Relaxed structures: Y3CTe

Films of Y3CTe were cut with (100) or (110) faces. Each has the bulk's composition, and bare surfaces. Indices refer to the conventional cell of the ordered crystal (Cmcm). The in-plane lattice was held at the bulk's, and all atoms relaxed.

The (100) surface of Y3CTe (Cmcm), 7.6 Å film, relaxed in r2SCAN:
40
Lattice="12.5527 0 0 0 9.7035 0 0 0 18.7214" pbc="T T F"
Te 3.215 2.426 6.389
Te 9.338 7.278 6.389
Y 10.919 0.342 6.507
Y 10.919 4.51 6.507
Y 1.634 5.194 6.507
Y 1.634 9.361 6.507
Y 6.403 2.426 6.598
Y 6.15 7.278 6.598
C 6.276 0 7.058
C 6.276 4.852 7.058
C 0 0 8.088
Te 9.26 2.426 8.127
C 0 4.852 8.088
Te 3.293 7.278 8.127
Y 0.618 2.426 8.269
Y 11.935 7.278 8.269
Y 4.657 0.451 8.581
Y 4.657 4.401 8.581
Y 7.896 5.302 8.581
Y 7.896 9.253 8.581
Y 10.933 0.451 10.141
Y 10.933 4.401 10.141
Y 1.619 5.302 10.141
Y 1.619 9.253 10.141
Y 6.894 2.426 10.453
Y 5.658 7.278 10.453
C 6.276 0 10.634
Te 2.984 2.426 10.594
C 6.276 4.852 10.634
Te 9.569 7.278 10.594
C 0 0 11.663
C 0 4.852 11.663
Y 0.126 2.426 12.123
Y 12.426 7.278 12.123
Y 4.643 0.342 12.215
Y 4.643 4.51 12.215
Y 7.91 5.194 12.215
Y 7.91 9.361 12.215
Te 9.491 2.426 12.332
Te 3.061 7.278 12.332

The (100) surface of Y3CTe (Cmcm), 7.6 Å film, relaxed in PBEsol:
40
Lattice="12.3077 0 0 0 9.6217 0 0 0 18.7214" pbc="T T F"
Te 3.159 2.405 6.442
Te 9.149 7.216 6.442
Y 10.7 0.358 6.55
Y 6.301 2.405 6.591
Y 10.7 4.453 6.55
Y 1.608 5.168 6.55
Y 6.007 7.216 6.591
Y 1.608 9.264 6.55
C 6.154 0 7.036
C 6.154 4.811 7.036
C 0 0 8.138
C 0 4.811 8.138
Te 9.07 2.405 8.192
Te 3.237 7.216 8.192
Y 0.624 2.405 8.267
Y 11.684 7.216 8.267
Y 4.559 0.437 8.582
Y 4.559 4.373 8.582
Y 7.749 5.248 8.582
Y 7.749 9.184 8.582
Y 10.713 0.437 10.14
Y 10.713 4.373 10.14
Y 1.595 5.248 10.14
Y 1.595 9.184 10.14
Te 2.916 2.405 10.53
Y 6.778 2.405 10.454
Y 5.53 7.216 10.454
Te 9.391 7.216 10.53
C 6.154 0 10.583
C 6.154 4.811 10.583
C 0 0 11.685
C 0 4.811 11.685
Y 0.147 2.405 12.13
Y 12.161 7.216 12.13
Y 4.546 0.358 12.171
Y 4.546 4.453 12.171
Y 7.762 5.168 12.171
Y 7.762 9.264 12.171
Te 9.313 2.405 12.279
Te 2.995 7.216 12.279

The (110) surface of Y3CTe (Cmcm), 14.6 Å film, relaxed in r2SCAN:
40
Lattice="9.7035 0 0 0 6.5676 0 0 0 26.6659" pbc="T T F"
Y 5.287 5.931 6.552
Y 9.268 5.931 6.552
Te 2.426 4.364 6.668
Y 7.278 1.679 7.652
Y 2.426 0.721 7.993
C 4.875 1.054 7.963
C 9.68 1.054 7.963
Te 7.278 4.639 8.583
Y 0.481 3.223 9.205
Y 4.371 3.223 9.205
Y 5.326 0.256 10.151
Y 9.229 0.256 10.151
Te 2.426 5.339 10.562
Y 7.278 2.873 11.285
C 0.014 2.309 11.485
C 4.838 2.309 11.485
Y 2.426 1.731 11.668
Te 7.278 5.843 12.426
Y 0.442 4.338 12.855
Y 4.41 4.338 12.855
Y 5.293 1.418 13.811
Y 9.262 1.418 13.811
Te 2.426 6.48 14.24
Y 7.278 4.024 14.998
C 4.866 3.447 15.181
C 9.69 3.447 15.181
Y 2.426 2.883 15.381
Te 7.278 0.417 16.103
Y 0.475 5.5 16.515
Y 4.377 5.5 16.515
Y 5.332 2.533 17.461
Y 9.223 2.533 17.461
Te 2.426 1.117 18.083
C 0.023 4.702 18.703
C 4.828 4.702 18.703
Y 7.278 5.035 18.673
Y 2.426 4.077 19.014
Te 7.278 1.392 19.998
Y 0.435 6.392 20.114
Y 4.416 6.392 20.114

The (110) surface of Y3CTe (Cmcm), 14.6 Å film, relaxed in PBEsol:
40
Lattice="9.6217 0 0 0 6.4425 0 0 0 26.6659" pbc="T T F"
Y 5.227 5.768 6.65
Y 9.206 5.768 6.65
Te 2.405 4.205 6.797
Y 7.216 1.621 7.726
Y 2.405 0.705 8.045
C 4.838 1.026 8.035
C 9.594 1.026 8.035
Te 7.216 4.567 8.675
Y 0.456 3.175 9.254
Y 4.355 3.175 9.254
Y 5.257 0.223 10.203
Y 9.176 0.223 10.203
Te 2.405 5.218 10.602
Y 7.216 2.803 11.312
C 0.013 2.264 11.514
C 4.798 2.264 11.514
Y 2.405 1.698 11.69
Te 7.216 5.738 12.437
Y 0.423 4.281 12.862
Y 4.388 4.281 12.862
Y 5.234 1.365 13.804
Y 9.199 1.365 13.804
Te 2.405 6.35 14.229
Y 7.216 3.948 14.976
C 4.824 3.382 15.152
C 9.608 3.382 15.152
Y 2.405 2.843 15.354
Te 7.216 0.428 16.064
Y 0.446 5.423 16.463
Y 4.365 5.423 16.463
Y 5.267 2.471 17.412
Y 9.166 2.471 17.412
Te 2.405 1.08 17.991
C 0.027 4.62 18.631
C 4.784 4.62 18.631
Y 7.216 4.941 18.621
Y 2.405 4.025 18.94
Te 7.216 1.441 19.869
Y 0.416 6.321 20.016
Y 4.395 6.321 20.016
